Relaxed structures from a DFT study of an adlayer of atomic F on Si-terminated Mo5Si3(110)

They can include metastable forms and reference structures, such as a clean host or a free molecule. Learned potentials proposed many of the starting structures, and made any amorphous part.

A slab (FMo30Si24), relaxed in rev-vdW-DF2 with the first 21 atoms held:
55
Lattice="10.0396 0 0 -0.743 10.012 0 0 0 22.5" pbc="T T F"
Si 9.141 0.834 6
Si 7.344 2.503 6
Si 5.547 4.172 6
Si 3.75 5.84 6
Si 1.953 7.509 6
Si 0.156 9.178 6
Mo 6.842 0.161 7.01
Mo 1.4 1.508 7.01
Mo 3.248 3.498 7.01
Mo 7.846 4.845 7.01
Mo -0.346 6.835 7.01
Mo 4.251 8.183 7.01
Si 4.121 0.834 7.129
Si 0.527 4.172 7.129
Si 6.973 7.509 7.129
Mo 8.93 2.409 8.058
Mo 5.758 2.597 8.058
Mo 5.335 5.746 8.058
Mo 2.164 5.935 8.058
Mo 1.741 9.083 8.058
Mo 8.61 9.272 8.058
Mo 5.009 0.01 9.405
Si 0.779 0.838 9.388
Si 7.471 0.839 9.381
Mo 3.233 1.66 9.444
Mo 1.416 3.346 9.444
Si 3.87 4.168 9.388
Si 7.218 4.166 9.38
Mo -0.361 4.996 9.405
Mo 7.853 6.692 9.428
Si 0.284 7.512 9.38
Si 3.621 7.506 9.381
Mo 6.092 8.326 9.428
Mo 8.973 2.413 10.745
Mo 5.716 2.593 10.744
Mo 5.336 5.746 10.727
Mo 2.162 5.891 10.745
Mo 1.743 9.127 10.744
Mo 8.61 9.272 10.726
Mo 6.861 0.155 11.729
Mo 7.827 4.85 11.728
Mo -0.353 6.854 11.729
Mo 4.258 8.165 11.728
Si 4.226 0.738 11.773
Mo 1.428 1.536 11.848
Mo 3.222 3.469 11.848
Si 0.421 4.27 11.773
Si 6.972 7.509 11.843
Si 7.344 2.503 12.746
Si 1.953 7.509 12.746
Si 9.129 0.827 12.777
Si 5.559 4.179 12.778
Si 3.756 5.853 12.777
Si 0.15 9.165 12.778
F 2.321 2.506 13.503

A slab (FMo30Si24), relaxed in rev-vdW-DF2 with the first 21 atoms held:
55
Lattice="10.0396 0 0 -0.743 10.012 0 0 0 22.5" pbc="T T F"
Si 9.141 0.834 6
Si 7.344 2.503 6
Si 5.547 4.172 6
Si 3.75 5.84 6
Si 1.953 7.509 6
Si 0.156 9.178 6
Mo 6.842 0.161 7.01
Mo 1.4 1.508 7.01
Mo 3.248 3.498 7.01
Mo 7.846 4.845 7.01
Mo -0.346 6.835 7.01
Mo 4.251 8.183 7.01
Si 4.121 0.834 7.129
Si 0.527 4.172 7.129
Si 6.973 7.509 7.129
Mo 8.93 2.409 8.058
Mo 5.758 2.597 8.058
Mo 5.335 5.746 8.058
Mo 2.164 5.935 8.058
Mo 1.741 9.083 8.058
Mo 8.61 9.272 8.058
Mo 5.001 0.017 9.426
Si 0.788 0.825 9.381
Si 7.464 0.834 9.376
Mo 3.242 1.651 9.439
Mo 1.405 3.354 9.44
Si 3.86 4.181 9.381
Si 7.224 4.172 9.376
Mo -0.353 4.989 9.426
Mo 7.861 6.697 9.426
Si 0.301 7.519 9.381
Si 3.605 7.499 9.381
Mo 6.083 8.321 9.426
Mo 8.944 2.427 10.724
Mo 5.742 2.579 10.724
Mo 5.365 5.754 10.71
Mo 8.579 9.263 10.709
Mo 2.135 5.908 10.785
Mo 1.77 9.109 10.785
Mo 6.832 0.153 11.735
Mo 1.402 1.527 11.735
Mo 3.246 3.478 11.736
Mo 7.856 4.853 11.735
Mo -0.39 6.823 11.71
Mo 4.294 8.194 11.711
Si 6.971 7.509 11.845
Si 4.13 0.827 11.856
Si 0.518 4.179 11.856
Si 9.136 0.841 12.747
Si 5.552 4.164 12.748
Si 3.824 5.853 12.729
Si 0.081 9.164 12.727
Si 7.343 2.503 12.751
Si 1.951 7.509 12.808
F 1.953 7.508 14.443

A slab (F4Mo30Si24), relaxed in rev-vdW-DF2 with the first 21 atoms held:
58
Lattice="10.0396 0 0 -0.743 10.012 0 0 0 22.5" pbc="T T F"
Si 9.141 0.834 6
Si 7.344 2.503 6
Si 5.547 4.172 6
Si 3.75 5.84 6
Si 1.953 7.509 6
Si 0.156 9.178 6
Mo 6.842 0.161 7.01
Mo 1.4 1.508 7.01
Mo 3.248 3.498 7.01
Mo 7.846 4.845 7.01
Mo -0.346 6.835 7.01
Mo 4.251 8.183 7.01
Si 4.121 0.834 7.129
Si 0.527 4.172 7.129
Si 6.973 7.509 7.129
Mo 8.93 2.409 8.058
Mo 5.758 2.597 8.058
Mo 5.335 5.746 8.058
Mo 2.164 5.935 8.058
Mo 1.741 9.083 8.058
Mo 8.61 9.272 8.058
Mo 4.99 0.009 9.42
Si 0.748 0.824 9.384
Si 7.495 0.843 9.383
Mo 3.252 1.66 9.42
Mo 1.407 3.339 9.397
Si 3.894 4.186 9.385
Si 7.201 4.169 9.386
Mo -0.352 5.002 9.436
Mo 7.851 6.679 9.438
Si 0.299 7.512 9.385
Si 3.607 7.495 9.384
Mo 6.093 8.343 9.395
Mo 8.928 2.475 10.785
Mo 5.761 2.563 10.767
Mo 5.365 5.777 10.788
Mo 2.137 5.906 10.785
Mo 1.739 9.117 10.767
Mo 8.611 9.205 10.788
Mo 6.83 0.17 11.705
Mo 1.412 1.502 11.706
Mo 3.262 3.47 11.71
Mo 4.236 8.212 11.709
Si 0.635 4.072 11.773
Mo 7.867 4.883 11.794
Mo -0.362 6.794 11.793
Si 6.859 7.616 11.77
Si 4.121 0.835 11.857
Si 9.142 0.835 12.709
Si 5.53 4.155 12.725
Si 1.969 7.525 12.727
Si 3.75 5.84 12.84
Si 7.346 2.504 12.867
Si 0.154 9.178 12.864
F 8.76 5.854 13.455
F 7.35 2.503 14.498
F 3.751 5.842 14.471
F 0.148 9.176 14.495

A slab (F4Mo30Si24), relaxed in rev-vdW-DF2 with the first 21 atoms held:
58
Lattice="10.0396 0 0 -0.743 10.012 0 0 0 22.5" pbc="T T F"
Si 9.141 0.834 6
Si 7.344 2.503 6
Si 5.547 4.172 6
Si 3.75 5.84 6
Si 1.953 7.509 6
Si 0.156 9.178 6
Mo 6.842 0.161 7.01
Mo 1.4 1.508 7.01
Mo 3.248 3.498 7.01
Mo 7.846 4.845 7.01
Mo -0.346 6.835 7.01
Mo 4.251 8.183 7.01
Si 4.121 0.834 7.129
Si 0.527 4.172 7.129
Si 6.973 7.509 7.129
Mo 8.93 2.409 8.058
Mo 5.758 2.597 8.058
Mo 5.335 5.746 8.058
Mo 2.164 5.935 8.058
Mo 1.741 9.083 8.058
Mo 8.61 9.272 8.058
Mo 4.997 0.021 9.439
Si 0.77 0.823 9.38
Si 7.471 0.846 9.38
Mo 3.245 1.648 9.438
Mo 1.408 3.354 9.431
Si 7.189 4.138 9.376
Si 3.885 4.176 9.38
Mo -0.358 4.993 9.407
Mo 7.857 6.688 9.408
Si 0.311 7.542 9.376
Si 3.614 7.505 9.38
Mo 6.091 8.327 9.431
Mo 8.946 2.447 10.737
Mo 5.373 5.765 10.737
Mo 2.127 5.915 10.737
Mo 8.593 9.233 10.737
Mo 5.722 2.558 10.859
Mo 1.777 9.122 10.859
Mo 6.843 0.123 11.706
Mo 1.399 1.546 11.707
Mo 3.21 3.497 11.707
Mo 7.87 4.872 11.672
Mo -0.37 6.809 11.672
Mo 4.29 8.184 11.706
Si 4.121 0.835 11.873
Si 0.509 4.189 11.852
Si 6.99 7.493 11.852
Si 9.142 0.833 12.679
Si 3.751 5.839 12.678
Si 7.407 2.517 12.812
Si 5.558 4.234 12.812
Si 1.943 7.445 12.812
Si 0.094 9.162 12.812
F 7.464 2.495 14.437
F 5.533 4.286 14.437
F 1.969 7.39 14.437
F 0.041 9.183 14.437

A slab (F4Mo30Si24), relaxed in rev-vdW-DF2 with the first 21 atoms held:
58
Lattice="10.0396 0 0 -0.743 10.012 0 0 0 22.5" pbc="T T F"
Si 9.141 0.834 6
Si 7.344 2.503 6
Si 5.547 4.172 6
Si 3.75 5.84 6
Si 1.953 7.509 6
Si 0.156 9.178 6
Mo 6.842 0.161 7.01
Mo 1.4 1.508 7.01
Mo 3.248 3.498 7.01
Mo 7.846 4.845 7.01
Mo -0.346 6.835 7.01
Mo 4.251 8.183 7.01
Si 4.121 0.834 7.129
Si 0.527 4.172 7.129
Si 6.973 7.509 7.129
Mo 8.93 2.409 8.058
Mo 5.758 2.597 8.058
Mo 5.335 5.746 8.058
Mo 2.164 5.935 8.058
Mo 1.741 9.083 8.058
Mo 8.61 9.272 8.058
Mo 5.01 0.01 9.4
Si 0.742 0.805 9.392
Si 7.5 0.837 9.385
Mo 3.229 1.66 9.422
Mo 1.407 3.337 9.423
Si 3.879 4.187 9.383
Si 7.227 4.168 9.379
Mo -0.35 5.007 9.403
Mo 7.846 6.694 9.433
Si 0.287 7.529 9.389
Si 3.602 7.498 9.38
Mo 6.098 8.327 9.422
Mo 5.714 2.597 10.701
Mo 8.962 2.434 10.791
Mo 5.35 5.774 10.787
Mo 2.173 5.866 10.78
Mo 1.748 9.131 10.762
Mo 8.582 9.239 10.866
Mo 6.816 0.162 11.706
Mo 7.842 4.867 11.717
Mo -0.342 6.831 11.714
Mo 4.264 8.194 11.699
Si 4.203 0.764 11.765
Mo 1.446 1.543 11.768
Mo 3.24 3.44 11.801
Si 0.431 4.266 11.753
Si 6.964 7.52 11.867
Si 7.254 2.485 12.72
Si 5.555 4.122 12.744
Si 1.966 7.491 12.703
Si 9.149 0.906 12.829
Si 0.219 9.194 12.843
Si 3.766 5.843 12.851
F 2.272 2.543 13.453
F 9.107 0.986 14.452
F 3.808 5.844 14.482
F 0.258 9.163 14.468

A slab (F4Mo30Si24), relaxed in rev-vdW-DF2 with the first 21 atoms held:
58
Lattice="10.0396 0 0 -0.743 10.012 0 0 0 22.5" pbc="T T F"
Si 9.141 0.834 6
Si 7.344 2.503 6
Si 5.547 4.172 6
Si 3.75 5.84 6
Si 1.953 7.509 6
Si 0.156 9.178 6
Mo 6.842 0.161 7.01
Mo 1.4 1.508 7.01
Mo 3.248 3.498 7.01
Mo 7.846 4.845 7.01
Mo -0.346 6.835 7.01
Mo 4.251 8.183 7.01
Si 4.121 0.834 7.129
Si 0.527 4.172 7.129
Si 6.973 7.509 7.129
Mo 8.93 2.409 8.058
Mo 5.758 2.597 8.058
Mo 5.335 5.746 8.058
Mo 2.164 5.935 8.058
Mo 1.741 9.083 8.058
Mo 8.61 9.272 8.058
Mo 5.01 0.012 9.4
Si 0.758 0.832 9.384
Si 7.471 0.856 9.389
Mo 1.42 3.348 9.433
Si 7.181 4.13 9.389
Si 3.903 4.165 9.39
Mo -0.363 4.993 9.397
Mo 7.848 6.68 9.411
Si 0.296 7.533 9.376
Si 3.627 7.513 9.377
Mo 6.105 8.331 9.428
Mo 3.24 1.655 9.45
Mo 2.155 5.906 10.695
Mo 8.966 2.42 10.761
Mo 5.342 5.767 10.774
Mo 1.762 9.137 10.82
Mo 8.616 9.236 10.76
Mo 5.704 2.568 10.896
Mo 6.887 0.121 11.72
Mo 7.862 4.877 11.683
Mo -0.357 6.816 11.695
Mo 4.278 8.163 11.716
Si 4.27 0.702 11.768
Mo 1.4 1.568 11.789
Mo 3.16 3.515 11.793
Si 0.45 4.248 11.789
Si 6.991 7.495 11.854
Si 9.138 0.801 12.728
Si 3.666 5.843 12.747
Si 1.93 7.438 12.725
Si 7.411 2.534 12.82
Si 5.561 4.25 12.827
Si 0.17 9.175 12.845
F 2.454 2.38 13.436
F 7.455 2.499 14.446
F 5.518 4.326 14.451
F 0.201 9.161 14.476

A slab (F6Mo30Si24), relaxed in rev-vdW-DF2 with the first 21 atoms held:
60
Lattice="10.0396 0 0 -0.743 10.012 0 0 0 22.5" pbc="T T F"
Si 9.141 0.834 6
Si 7.344 2.503 6
Si 5.547 4.172 6
Si 3.75 5.84 6
Si 1.953 7.509 6
Si 0.156 9.178 6
Mo 6.842 0.161 7.01
Mo 1.4 1.508 7.01
Mo 3.248 3.498 7.01
Mo 7.846 4.845 7.01
Mo -0.346 6.835 7.01
Mo 4.251 8.183 7.01
Si 4.121 0.834 7.129
Si 0.527 4.172 7.129
Si 6.973 7.509 7.129
Mo 8.93 2.409 8.058
Mo 5.758 2.597 8.058
Mo 5.335 5.746 8.058
Mo 2.164 5.935 8.058
Mo 1.741 9.083 8.058
Mo 8.61 9.272 8.058
Mo 5.003 0.016 9.394
Si 0.738 0.8 9.395
Si 7.483 0.842 9.383
Mo 3.228 1.664 9.411
Mo 1.421 3.341 9.391
Si 3.905 4.211 9.395
Si 7.207 4.16 9.387
Mo -0.369 5.003 9.406
Si 0.29 7.523 9.388
Si 3.62 7.494 9.384
Mo 6.085 8.333 9.384
Mo 7.85 6.694 9.464
Mo 8.961 2.415 10.761
Mo 5.716 2.608 10.765
Mo 2.16 5.902 10.761
Mo 1.727 9.124 10.765
Mo 5.392 5.782 10.901
Mo 8.577 9.213 10.9
Mo 6.828 0.214 11.71
Si 4.205 0.756 11.748
Si 0.524 4.175 11.696
Mo 4.197 8.192 11.71
Mo 1.432 1.542 11.767
Mo 3.216 3.462 11.767
Mo 7.906 4.822 11.779
Mo -0.319 6.777 11.779
Si 6.79 7.678 11.781
Si 7.338 2.497 12.719
Si 1.957 7.514 12.719
Si 9.167 0.897 12.848
Si 3.688 5.809 12.849
Si 5.533 4.118 12.854
Si 0.207 9.194 12.854
F 2.361 2.466 13.446
F 8.573 6.021 13.393
F 9.104 0.949 14.471
F 5.587 4.074 14.476
F 3.631 5.867 14.471
F 0.259 9.148 14.476

A slab (F6Mo30Si24), relaxed in rev-vdW-DF2 with the first 21 atoms held:
60
Lattice="10.0396 0 0 -0.743 10.012 0 0 0 22.5" pbc="T T F"
Si 9.141 0.834 6
Si 7.344 2.503 6
Si 5.547 4.172 6
Si 3.75 5.84 6
Si 1.953 7.509 6
Si 0.156 9.178 6
Mo 6.842 0.161 7.01
Mo 1.4 1.508 7.01
Mo 3.248 3.498 7.01
Mo 7.846 4.845 7.01
Mo -0.346 6.835 7.01
Mo 4.251 8.183 7.01
Si 4.121 0.834 7.129
Si 0.527 4.172 7.129
Si 6.973 7.509 7.129
Mo 8.93 2.409 8.058
Mo 5.758 2.597 8.058
Mo 5.335 5.746 8.058
Mo 2.164 5.935 8.058
Mo 1.741 9.083 8.058
Mo 8.61 9.272 8.058
Mo 5.014 0.015 9.397
Si 0.735 0.826 9.381
Si 7.493 0.871 9.385
Mo 3.233 1.656 9.428
Mo 1.415 3.349 9.428
Si 7.195 4.135 9.385
Si 3.913 4.181 9.381
Mo -0.365 4.992 9.397
Mo 7.835 6.682 9.422
Si 0.282 7.521 9.373
Si 3.623 7.497 9.373
Mo 6.11 8.336 9.421
Mo 2.15 5.874 10.739
Mo 1.755 9.144 10.74
Mo 8.984 2.422 10.833
Mo 5.703 2.585 10.832
Mo 5.34 5.796 10.825
Mo 8.604 9.223 10.827
Mo 6.85 0.134 11.677
Mo 7.839 4.87 11.677
Mo -0.346 6.84 11.695
Mo 4.251 8.177 11.696
Si 4.23 0.736 11.769
Mo 1.442 1.526 11.756
Mo 3.208 3.479 11.756
Si 0.419 4.269 11.769
Si 6.973 7.508 11.868
Si 1.953 7.51 12.652
Si 9.149 0.788 12.815
Si 7.34 2.501 12.788
Si 5.54 4.225 12.815
Si 3.639 5.817 12.841
Si 0.262 9.198 12.84
F 2.326 2.502 13.424
F 9.111 0.675 14.427
F 7.327 2.495 14.404
F 5.59 4.359 14.425
F 3.465 5.843 14.457
F 0.428 9.168 14.456

A slab (F6Mo30Si24), relaxed in rev-vdW-DF2 with the first 21 atoms held:
60
Lattice="10.0396 0 0 -0.743 10.012 0 0 0 22.5" pbc="T T F"
Si 9.141 0.834 6
Si 7.344 2.503 6
Si 5.547 4.172 6
Si 3.75 5.84 6
Si 1.953 7.509 6
Si 0.156 9.178 6
Mo 6.842 0.161 7.01
Mo 1.4 1.508 7.01
Mo 3.248 3.498 7.01
Mo 7.846 4.845 7.01
Mo -0.346 6.835 7.01
Mo 4.251 8.183 7.01
Si 4.121 0.834 7.129
Si 0.527 4.172 7.129
Si 6.973 7.509 7.129
Mo 8.93 2.409 8.058
Mo 5.758 2.597 8.058
Mo 5.335 5.746 8.058
Mo 2.164 5.935 8.058
Mo 1.741 9.083 8.058
Mo 8.61 9.272 8.058
Mo 4.998 0.024 9.422
Si 0.722 0.815 9.383
Si 7.496 0.866 9.384
Mo 3.239 1.654 9.41
Mo 1.413 3.347 9.395
Si 7.199 4.145 9.381
Si 3.918 4.193 9.381
Mo -0.361 4.993 9.437
Si 0.274 7.518 9.373
Si 3.632 7.496 9.373
Mo 6.101 8.353 9.385
Mo 7.837 6.678 9.461
Mo 2.13 5.909 10.733
Mo 1.747 9.109 10.724
Mo 8.954 2.451 10.824
Mo 5.736 2.585 10.813
Mo 5.366 5.808 10.851
Mo 8.603 9.186 10.865
Mo 6.812 0.191 11.681
Mo 1.436 1.5 11.677
Mo 3.248 3.479 11.678
Mo 7.9 4.844 11.737
Mo 4.209 8.21 11.703
Si 0.631 4.08 11.798
Mo -0.322 6.78 11.777
Si 6.81 7.663 11.78
Si 4.117 0.839 11.86
Si 1.966 7.521 12.68
Si 9.159 0.799 12.793
Si 7.338 2.494 12.826
Si 5.547 4.226 12.806
Si 3.639 5.803 12.813
Si 0.26 9.206 12.838
F 8.638 5.959 13.395
F 9.107 0.68 14.405
F 7.344 2.517 14.442
F 5.597 4.381 14.415
F 3.441 5.818 14.427
F 0.415 9.169 14.455

A slab (F6Mo30Si24), relaxed in rev-vdW-DF2 with the first 21 atoms held:
60
Lattice="10.0396 0 0 -0.743 10.012 0 0 0 22.5" pbc="T T F"
Si 9.141 0.834 6
Si 7.344 2.503 6
Si 5.547 4.172 6
Si 3.75 5.84 6
Si 1.953 7.509 6
Si 0.156 9.178 6
Mo 6.842 0.161 7.01
Mo 1.4 1.508 7.01
Mo 3.248 3.498 7.01
Mo 7.846 4.845 7.01
Mo -0.346 6.835 7.01
Mo 4.251 8.183 7.01
Si 4.121 0.834 7.129
Si 0.527 4.172 7.129
Si 6.973 7.509 7.129
Mo 8.93 2.409 8.058
Mo 5.758 2.597 8.058
Mo 5.335 5.746 8.058
Mo 2.164 5.935 8.058
Mo 1.741 9.083 8.058
Mo 8.61 9.272 8.058
Mo 5.023 0.01 9.397
Si 0.728 0.811 9.397
Si 7.515 0.857 9.397
Mo 3.22 1.659 9.397
Mo 1.403 3.338 9.435
Si 3.9 4.171 9.385
Si 7.216 4.154 9.386
Mo -0.349 5.003 9.389
Mo 7.849 6.678 9.389
Si 0.284 7.527 9.385
Si 3.6 7.51 9.385
Mo 6.097 8.342 9.435
Mo 5.733 2.581 10.764
Mo 5.323 5.814 10.781
Mo 2.177 5.866 10.781
Mo 1.767 9.099 10.764
Mo 8.958 2.442 10.871
Mo 8.582 9.239 10.872
Si 4.122 0.834 11.691
Mo 7.813 4.833 11.714
Mo -0.313 6.846 11.714
Mo 6.793 0.151 11.759
Mo 1.452 1.515 11.758
Mo 3.237 3.459 11.789
Si 0.4 4.291 11.762
Si 7.101 7.389 11.762
Mo 4.263 8.222 11.789
Si 5.548 4.209 12.715
Si 1.952 7.47 12.716
Si 9.143 0.836 12.833
Si 7.243 2.473 12.854
Si 3.75 5.84 12.877
Si 0.255 9.205 12.854
F 2.222 2.592 13.432
F 5.278 9.088 13.432
F 9.148 0.847 14.45
F 7.118 2.506 14.473
F 3.754 5.84 14.506
F 0.366 9.165 14.474

A slab (F8Mo30Si24), relaxed in rev-vdW-DF2 with the first 21 atoms held:
62
Lattice="10.0396 0 0 -0.743 10.012 0 0 0 22.5" pbc="T T F"
Si 9.141 0.834 6
Si 7.344 2.503 6
Si 5.547 4.172 6
Si 3.75 5.84 6
Si 1.953 7.509 6
Si 0.156 9.178 6
Mo 6.842 0.161 7.01
Mo 1.4 1.508 7.01
Mo 3.248 3.498 7.01
Mo 7.846 4.845 7.01
Mo -0.346 6.835 7.01
Mo 4.251 8.183 7.01
Si 4.121 0.834 7.129
Si 0.527 4.172 7.129
Si 6.973 7.509 7.129
Mo 8.93 2.409 8.058
Mo 5.758 2.597 8.058
Mo 5.335 5.746 8.058
Mo 2.164 5.935 8.058
Mo 1.741 9.083 8.058
Mo 8.61 9.272 8.058
Si 0.747 0.816 9.373
Si 7.489 0.863 9.385
Mo 3.235 1.657 9.371
Mo 1.41 3.352 9.381
Si 7.189 4.149 9.386
Si 3.89 4.2 9.373
Mo -0.356 4.992 9.435
Mo 7.865 6.68 9.401
Si 0.298 7.543 9.385
Si 3.599 7.486 9.385
Mo 6.081 8.337 9.393
Mo 5.004 0.015 9.452
Mo 8.943 2.458 10.826
Mo 5.734 2.554 10.832
Mo 5.357 5.773 10.809
Mo 2.115 5.918 10.826
Mo 1.783 9.111 10.833
Mo 8.583 9.249 10.81
Mo 6.881 0.097 11.748
Mo 1.393 1.464 11.676
Mo 3.291 3.508 11.675
Mo 7.891 4.85 11.747
Mo -0.348 6.791 11.747
Si 6.989 7.493 11.704
Mo 4.318 8.148 11.748
Si 3.985 0.961 11.757
Si 0.688 4.022 11.779
Si 9.167 0.91 12.835
Si 7.268 2.454 12.827
Si 5.598 4.255 12.822
Si 3.676 5.809 12.834
Si 1.996 7.589 12.828
Si 0.077 9.122 12.822
F 8.882 5.737 13.411
F 5.022 9.32 13.379
F 9.33 1.226 14.414
F 7.007 2.33 14.417
F 5.693 4.543 14.41
F 3.373 5.623 14.412
F 2.103 7.86 14.418
F -0.201 9.006 14.411

A slab (F8Mo30Si24), relaxed in rev-vdW-DF2 with the first 21 atoms held:
62
Lattice="10.0396 0 0 -0.743 10.012 0 0 0 22.5" pbc="T T F"
Si 9.141 0.834 6
Si 7.344 2.503 6
Si 5.547 4.172 6
Si 3.75 5.84 6
Si 1.953 7.509 6
Si 0.156 9.178 6
Mo 6.842 0.161 7.01
Mo 1.4 1.508 7.01
Mo 3.248 3.498 7.01
Mo 7.846 4.845 7.01
Mo -0.346 6.835 7.01
Mo 4.251 8.183 7.01
Si 4.121 0.834 7.129
Si 0.527 4.172 7.129
Si 6.973 7.509 7.129
Mo 8.93 2.409 8.058
Mo 5.758 2.597 8.058
Mo 5.335 5.746 8.058
Mo 2.164 5.935 8.058
Mo 1.741 9.083 8.058
Mo 8.61 9.272 8.058
Mo 5.013 0.006 9.394
Si 0.755 0.801 9.385
Si 7.496 0.858 9.386
Mo 3.228 1.663 9.4
Mo 1.41 3.352 9.438
Si 7.205 4.144 9.373
Si 3.905 4.194 9.385
Mo -0.356 4.992 9.38
Mo 7.858 6.686 9.372
Si 0.306 7.527 9.373
Si 3.604 7.48 9.386
Mo 6.088 8.329 9.45
Mo 8.98 2.428 10.828
Mo 5.739 2.571 10.807
Mo 5.359 5.788 10.831
Mo 2.149 5.884 10.827
Mo 1.766 9.105 10.807
Mo 8.567 9.246 10.831
Mo 6.775 0.191 11.749
Si 4.103 0.851 11.704
Mo 1.405 1.548 11.745
Mo 3.208 3.49 11.745
Mo 7.8 4.837 11.675
Mo -0.341 6.88 11.675
Mo 4.215 8.246 11.748
Si 0.362 4.325 11.779
Si 7.104 7.387 11.756
Si 9.099 0.758 12.825
Si 7.415 2.533 12.832
Si 5.497 4.091 12.822
Si 3.823 5.888 12.825
Si 1.927 7.435 12.832
Si 0.232 9.233 12.821
F 2.202 2.616 13.407
F 5.322 9.041 13.385
F 8.996 0.497 14.416
F 7.716 2.724 14.41
F 5.402 3.806 14.411
F 4.079 6.008 14.416
F 1.766 7.125 14.411
F 0.502 9.345 14.412

A slab (F8Mo30Si24), relaxed in rev-vdW-DF2 with the first 21 atoms held:
62
Lattice="10.0396 0 0 -0.743 10.012 0 0 0 22.5" pbc="T T F"
Si 9.141 0.834 6
Si 7.344 2.503 6
Si 5.547 4.172 6
Si 3.75 5.84 6
Si 1.953 7.509 6
Si 0.156 9.178 6
Mo 6.842 0.161 7.01
Mo 1.4 1.508 7.01
Mo 3.248 3.498 7.01
Mo 7.846 4.845 7.01
Mo -0.346 6.835 7.01
Mo 4.251 8.183 7.01
Si 4.121 0.834 7.129
Si 0.527 4.172 7.129
Si 6.973 7.509 7.129
Mo 8.93 2.409 8.058
Mo 5.758 2.597 8.058
Mo 5.335 5.746 8.058
Mo 2.164 5.935 8.058
Mo 1.741 9.083 8.058
Mo 8.61 9.272 8.058
Mo 5.004 0.014 9.437
Si 0.759 0.806 9.372
Si 7.499 0.857 9.385
Mo 3.238 1.654 9.38
Mo 1.413 3.349 9.371
Si 7.198 4.143 9.386
Si 3.901 4.189 9.372
Mo 7.864 6.681 9.393
Si 0.307 7.533 9.386
Si 3.605 7.476 9.385
Mo 6.079 8.338 9.401
Mo -0.356 4.991 9.452
Mo 5.744 2.548 10.826
Mo 8.955 2.452 10.833
Mo 5.359 5.769 10.806
Mo 2.123 5.907 10.833
Mo 1.789 9.102 10.826
Mo 8.589 9.246 10.806
Mo 6.8 0.153 11.745
Mo 1.356 1.498 11.675
Mo 3.255 3.543 11.676
Mo 7.807 4.911 11.748
Mo -0.415 6.869 11.748
Si 6.953 7.527 11.704
Mo 4.255 8.226 11.745
Si 3.958 0.986 11.779
Si 0.662 4.047 11.757
Si 9.089 0.753 12.821
Si 7.417 2.552 12.825
Si 5.521 4.099 12.832
Si 3.827 5.897 12.821
Si 1.908 7.432 12.825
Si 0.226 9.209 12.832
F 8.921 5.7 13.381
F 5.056 9.288 13.409
F 8.997 0.475 14.411
F 7.669 2.674 14.416
F 5.356 3.787 14.411
F 4.099 6.013 14.411
F 1.807 7.171 14.417
F 0.525 9.396 14.411

A slab (F8Mo30Si24), relaxed in rev-vdW-DF2 with the first 21 atoms held:
62
Lattice="10.0396 0 0 -0.743 10.012 0 0 0 22.5" pbc="T T F"
Si 9.141 0.834 6
Si 7.344 2.503 6
Si 5.547 4.172 6
Si 3.75 5.84 6
Si 1.953 7.509 6
Si 0.156 9.178 6
Mo 6.842 0.161 7.01
Mo 1.4 1.508 7.01
Mo 3.248 3.498 7.01
Mo 7.846 4.845 7.01
Mo -0.346 6.835 7.01
Mo 4.251 8.183 7.01
Si 4.121 0.834 7.129
Si 0.527 4.172 7.129
Si 6.973 7.509 7.129
Mo 8.93 2.409 8.058
Mo 5.758 2.597 8.058
Mo 5.335 5.746 8.058
Mo 2.164 5.935 8.058
Mo 1.741 9.083 8.058
Mo 8.61 9.272 8.058
Mo 4.984 0.009 9.439
Si 0.771 0.818 9.377
Si 7.467 0.85 9.37
Mo 3.251 1.678 9.375
Mo 1.418 3.357 9.384
Si 3.91 4.215 9.385
Si 7.171 4.158 9.385
Mo -0.361 4.992 9.409
Mo 7.862 6.686 9.443
Si 0.321 7.526 9.38
Si 3.598 7.482 9.379
Mo 6.08 8.331 9.439
Mo 8.93 2.44 10.741
Mo 5.399 5.799 10.845
Mo 2.132 5.938 10.83
Mo 1.754 9.133 10.848
Mo 8.562 9.207 10.756
Mo 5.758 2.537 10.866
Mo 1.352 1.489 11.705
Mo 3.258 3.528 11.671
Mo 7.928 4.822 11.742
Mo -0.323 6.779 11.743
Mo 4.252 8.205 11.726
Mo 6.833 0.159 11.757
Si 3.955 0.991 11.765
Si 0.653 4.058 11.755
Si 6.967 7.513 11.906
Si 9.135 0.826 12.678
Si 5.605 4.181 12.809
Si 3.755 5.869 12.818
Si 1.962 7.585 12.843
Si 0.013 9.108 12.835
Si 7.442 2.517 12.87
F 8.885 5.742 13.396
F 4.971 9.369 13.354
F 6.974 7.549 13.54
F 5.553 4.106 14.421
F 3.652 5.782 14.425
F 2.018 7.766 14.447
F -0.19 9.146 14.443
F 7.579 2.48 14.485
